Relaxed surfaces of Mg2AlIr5B2 (P4/mbm)

Miller indices refer to the conventional cell with roughly a = 9.4 Å, c = 2.9 Å. A slab's termination, or an adsorbate's site, needn't be the most stable one. Unless it was free, the lattice is the bulk crystal's, which may come from another functional.

A (110) slab (4 Al, 8 B, 20 Ir and 8 Mg atoms), relaxed in r2SCAN:
40
Lattice="2.9195 0 0 0 13.2754 0 0 0 27.5954" pbc="T T F"
Al 0 13.117 7.381
B 0 9.727 8.157
Ir 1.46 11.252 8.16
Mg 0 3.487 8.262
Ir 1.46 8.338 8.363
Ir 1.46 1.049 8.972
Ir 1.46 5.832 9.082
B 0 5.073 10.395
B 0 1.698 10.467
Ir 1.46 3.357 10.501
Ir 1.46 9.939 10.528
Mg 0 12.294 10.488
Mg 0 7.636 10.685
Ir 1.46 0.969 11.871
Ir 1.46 5.665 11.943
B 0 9.986 12.062
Mg 0 3.353 12.826
Ir 1.46 8.563 12.914
Ir 1.46 11.399 12.863
Al 0 0.019 13.787
Al 0 6.656 13.809
Ir 1.46 1.925 14.682
Ir 1.46 4.762 14.732
Mg 0 9.991 14.77
B 0 3.349 15.533
Ir 1.46 7.607 15.725
Ir 1.46 12.303 15.652
Mg 0 0.998 16.91
Ir 1.46 3.301 17.067
Mg 0 5.656 17.108
B 0 8.335 17.128
Ir 1.46 9.995 17.095
B 0 11.711 17.2
Ir 1.46 12.469 18.514
Ir 1.46 7.687 18.623
Ir 1.46 1.7 19.233
Mg 0 10.125 19.334
B 0 3.089 19.439
Ir 1.46 4.614 19.435
Al 0 6.48 20.214

A (110) slab (4 Al, 8 B, 20 Ir and 8 Mg atoms), relaxed in r2SCAN with the first 14 atoms held:
40
Lattice="2.9195 0 0 0 13.2754 0 0 0 26.647" pbc="T T F"
Ir 1.46 7.586 11.904
Ir 1.46 12.327 11.904
B 0 3.319 12.15
Ir 1.46 1.894 12.849
Ir 1.46 4.744 12.849
Mg 0 9.957 12.823
Al 0 0 13.798
Al 0 6.638 13.798
Ir 1.46 8.532 14.746
Ir 1.46 11.382 14.746
Mg 0 3.319 14.772
B 0 9.957 15.446
Ir 1.46 0.948 15.692
Ir 1.46 5.689 15.692
Al 0 0.07 7.316
Al 0 6.568 7.316
Ir 1.46 1.866 8.179
Ir 1.46 4.771 8.179
Mg 0 9.957 8.229
B 0 3.319 8.688
Ir 1.46 7.688 8.982
Ir 1.46 12.225 8.982
Mg 0 0.973 10.475
Ir 1.46 3.319 10.502
Mg 0 5.665 10.475
B 0 8.293 10.498
Ir 1.46 9.957 10.513
B 0 11.62 10.498
Mg 0 7.646 16.984
Ir 1.46 9.957 17.049
Mg 0 12.267 16.984
Ir 1.46 3.319 17.103
B 0 1.605 17.23
B 0 5.032 17.23
Ir 1.46 0.788 18.528
Ir 1.46 5.85 18.528
Ir 1.46 8.465 19.238
Ir 1.46 11.448 19.238
Mg 0 3.319 19.312
B 0 9.957 19.355

A (100) slab (4 Al, 8 B, 20 Ir and 8 Mg atoms), relaxed in r2SCAN with the first 22 atoms held:
40
Lattice="2.9195 0 0 0 9.3871 0 0 0 32.6179" pbc="T T F"
Mg 0 6.351 11.377
B 0 3.512 11.854
Ir 1.46 2.01 12.366
Al 0 0 13.035
Ir 1.46 4.694 13.035
Ir 1.46 7.377 13.704
B 0 5.875 14.217
Mg 0 3.036 14.693
Ir 1.46 0.669 15.045
Ir 1.46 5.362 15.719
Mg 0 7.729 16.071
B 0 1.181 16.547
Ir 1.46 2.684 17.06
Ir 1.46 0 17.729
Al 0 4.694 17.729
Ir 1.46 6.703 18.397
B 0 8.206 18.91
Mg 0 1.658 19.386
Ir 1.46 4.025 19.738
Ir 1.46 8.719 20.412
Mg 0 6.351 20.764
B 0 3.512 21.241
B 0 1.252 7.65
Ir 1.46 2.658 7.904
Al 0 4.756 8.174
Ir 1.46 9.271 8.266
Ir 1.46 6.61 9.105
B 0 8.101 9.476
Mg 0 1.559 10.095
Ir 1.46 4.012 10.353
Ir 1.46 8.722 11.012
Ir 1.46 2.021 21.731
Ir 1.46 4.675 22.42
Al 0 0.036 22.472
Ir 1.46 7.353 22.946
B 0 5.879 23.627
Mg 0 3.003 24.129
Ir 1.46 0.677 24.372
Ir 1.46 5.5 25.068
Mg 0 7.917 25.245

A (210) slab (6 Al, 12 B, 30 Ir and 12 Mg atoms), relaxed in r2SCAN with the first 20 atoms held:
60
Lattice="2.9195 0 0 0 20.9903 0 0 0 26.1588" pbc="T T F"
B 0 1.571 11.446
B 0 6.811 11.432
Ir 1.46 11.096 11.358
Ir 1.46 14.091 11.36
Ir 1.46 20.988 11.659
Ir 1.46 8.396 11.96
Al 0 18.891 11.96
Ir 1.46 16.795 12.261
B 0 9.981 12.489
B 0 15.222 12.474
Ir 1.46 2.701 12.561
Ir 1.46 5.697 12.563
Mg 0 12.469 13.318
Mg 0 0.741 13.934
Al 0 4.198 14.059
Ir 1.46 10.194 14.062
Ir 1.46 14.693 14.059
Ir 1.46 19.192 14.057
Mg 0 7.655 14.185
Mg 0 16.917 14.801
Ir 1.46 1.368 7.384
Ir 1.46 19.702 7.362
B 0 2.788 7.523
B 0 9.891 7.567
Al 0 6.264 7.683
Ir 1.46 8.417 7.672
B 0 15.307 7.688
Ir 1.46 16.804 7.756
Ir 1.46 4.169 8.106
Ir 1.46 11.207 8.223
B 0 18.483 8.169
Ir 1.46 14.009 8.278
Mg 0 20.839 9.312
Mg 0 9.198 9.843
Ir 1.46 2.073 9.915
Ir 1.46 6.553 9.863
Al 0 12.586 9.865
Ir 1.46 18.557 9.886
Mg 0 16.113 10.023
Mg 0 4.287 10.62
Ir 1.46 2.71 15.52
Ir 1.46 5.683 15.533
B 0 14.116 15.612
B 0 19.451 15.616
Ir 1.46 12.561 15.776
Ir 1.46 0.031 16.112
Al 0 10.465 16.229
Ir 1.46 8.355 16.35
B 0 1.653 16.725
B 0 6.752 16.792
Ir 1.46 15.186 16.822
Ir 1.46 18.357 16.847
Mg 0 4.122 17.467
Al 0 16.762 18.038
Mg 0 13.146 18.067
Ir 1.46 1.761 18.229
Ir 1.46 10.861 18.196
Ir 1.46 6.343 18.271
Mg 0 20.328 18.299
Mg 0 8.646 18.738

A (310) slab (8 Al, 16 B, 40 Ir and 16 Mg atoms), relaxed in r2SCAN with the first 33 atoms held:
80
Lattice="2.9195 0 0 0 29.6847 0 0 0 26.9411" pbc="T T F"
Mg 0 24.361 11.177
Al 0 2.968 11.613
B 0 14.105 11.602
Ir 1.46 15.693 11.614
Al 0 17.811 11.613
Ir 1.46 19.929 11.611
B 0 21.516 11.623
Mg 0 11.261 12.048
Mg 0 6.373 12.226
B 0 26.706 12.35
Ir 1.46 8.904 12.463
Ir 1.46 1.273 12.883
Ir 1.46 22.478 12.886
Ir 1.46 13.358 13.097
Ir 1.46 28.201 13.097
Ir 1.46 4.238 13.308
Ir 1.46 25.443 13.311
Ir 1.46 17.812 13.731
B 0 0.01 13.844
Mg 0 20.344 13.968
Mg 0 15.455 14.145
B 0 5.2 14.571
Ir 1.46 6.787 14.582
Al 0 8.905 14.581
Ir 1.46 11.024 14.58
B 0 12.611 14.591
Al 0 23.748 14.581
Mg 0 2.356 15.017
Mg 0 27.152 15.194
B 0 17.801 15.318
Ir 1.46 -0.001 15.432
Ir 1.46 13.573 15.854
Ir 1.46 22.053 15.851
Ir 1.46 1.46 7.25
Ir 1.46 21.988 7.536
Ir 1.46 5.973 7.831
Mg 0 8.364 8.101
Mg 0 3.519 8.271
B 0 23.114 8.458
B 0 0.717 8.569
Al 0 26.728 8.552
Al 0 11.845 8.834
Ir 1.46 24.635 8.782
Ir 1.46 28.8 8.789
Mg 0 20.079 9.091
B 0 5.861 9.321
Mg 0 15.471 9.314
Ir 1.46 17.776 9.57
Ir 1.46 10.116 9.814
Ir 1.46 1.709 9.957
Ir 1.46 7.381 10.179
Ir 1.46 22.229 10.165
Ir 1.46 13.236 10.253
Ir 1.46 4.66 10.388
Ir 1.46 26.73 10.76
B 0 8.864 10.878
Mg 0 29.286 11.038
Ir 1.46 4.464 16.008
Ir 1.46 19.304 16.003
Ir 1.46 16.535 16.348
Ir 1.46 24.863 16.556
Ir 1.46 8.893 16.699
Mg 0 6.553 16.926
Mg 0 11.268 16.866
B 0 20.775 16.865
B 0 26.08 17.38
Ir 1.46 27.56 17.427
Ir 1.46 2.115 17.497
Al 0 0.004 17.639
Al 0 14.911 17.664
Mg 0 23.051 17.979
Mg 0 18.281 18.054
B 0 3.384 18.291
B 0 8.683 18.409
Ir 1.46 20.706 18.376
Ir 1.46 4.761 18.618
Ir 1.46 12.98 18.577
Ir 1.46 7.361 19.027
Ir 1.46 10.223 19.125
B 0 11.721 19.275

A (311) slab (10 Al, 20 B, 50 Ir and 20 Mg atoms), relaxed in r2SCAN:
100
Lattice="9.8306 0 0 -2.601 12.5723 0 0 0 24.7256" pbc="T T F"
Ir 3.318 11.662 7.549
B 1.648 3.566 7.766
Mg 0.156 7.141 7.803
Mg 4.933 9.24 7.849
Ir 2.507 1.717 7.99
Al 7.209 5.581 8.115
B 6.922 0.846 8.203
Ir -0.275 4.397 8.173
Ir 7.393 8.214 8.199
B 7.437 10.258 8.214
Al 0.921 11.846 8.167
Ir 2.319 5.547 8.29
Ir 5.851 11.855 8.288
Mg -0.147 1.676 8.376
Ir 7.175 2.99 8.434
Mg 4.415 3.725 8.432
Ir 4.8 6.563 8.48
B 2.992 7.639 8.564
Ir 2.319 9.618 8.666
Ir -1.388 11.9 9.114
Ir 5.091 1.155 9.19
B 0.769 5.367 9.728
Mg -0.47 9.36 9.708
Ir 1.682 3.425 9.94
Ir -1.122 6.392 10.133
Mg 4.011 11.157 10.12
B 6.097 2.717 10.231
Ir 6.608 9.993 10.193
Al 2.745 1.107 10.334
Ir 7.646 1.135 10.334
Al 6.36 7.417 10.289
Ir 1.423 7.471 10.251
B 6.595 12.142 10.263
Ir 6.164 4.86 10.411
Ir 4.008 8.394 10.495
Mg 8.851 3.589 10.646
Mg 3.443 5.549 10.722
Ir 1.214 11.407 10.729
B 2.152 9.454 10.783
Ir 0.38 1.164 11.326
Ir 4.239 2.962 11.3
B -0.109 7.247 11.819
Ir 0.814 5.313 11.905
Mg -1.397 11.135 11.904
Mg 5.629 0.502 12.054
Ir 7.863 8.258 12.189
Ir 5.725 11.837 12.231
B 5.25 4.562 12.332
B 8.342 1.41 12.393
Al 1.881 2.986 12.363
Ir 6.796 2.986 12.363
Ir 0.58 9.272 12.363
Al 5.496 9.272 12.363
Ir 5.267 6.708 12.495
Ir 3.129 10.287 12.536
Mg 7.963 5.47 12.672
Ir 2.948 0.66 12.821
Mg 2.558 7.409 12.822
B 1.27 11.298 12.906
Ir -0.477 3.01 13.425
Ir 3.382 4.808 13.399
B -0.992 9.09 13.943
Mg 0.318 0.423 14.003
Ir -0.054 7.137 13.997
Mg 4.741 2.383 14.079
Ir 6.983 10.151 14.23
Ir 7.428 1.112 14.314
Ir 5.946 4.837 14.392
Al 1.016 4.865 14.391
Al 4.632 11.127 14.436
B 7.495 3.255 14.495
B 4.396 6.402 14.462
Ir 4.383 8.552 14.533
Ir -0.262 11.073 14.474
Mg 6.98 7.387 14.606
Ir 2.282 12.152 14.592
Ir 2.079 2.547 14.786
B 2.992 0.605 14.998
Mg 1.631 9.184 15.018
Ir 8.502 4.817 15.536
Ir 2.549 6.644 15.611
Ir -1.159 8.926 16.06
B -1.832 10.906 16.162
Ir 6.191 11.982 16.246
Mg 9.177 2.247 16.294
Ir 6.417 2.982 16.291
Mg 3.908 4.296 16.35
Ir 1.443 0.426 16.435
Ir 5.141 6.689 16.438
B 6.67 5.126 16.523
B 3.554 8.286 16.512
Ir 3.599 10.331 16.526
Al 6.383 0.391 16.611
Ir 4.037 1.575 16.552
Al 0.239 6.698 16.558
Ir 1.255 4.255 16.735
Mg 6.058 9.305 16.876
Mg 1.004 11.404 16.922
B 2.113 2.407 16.959
Ir 7.673 6.883 17.177
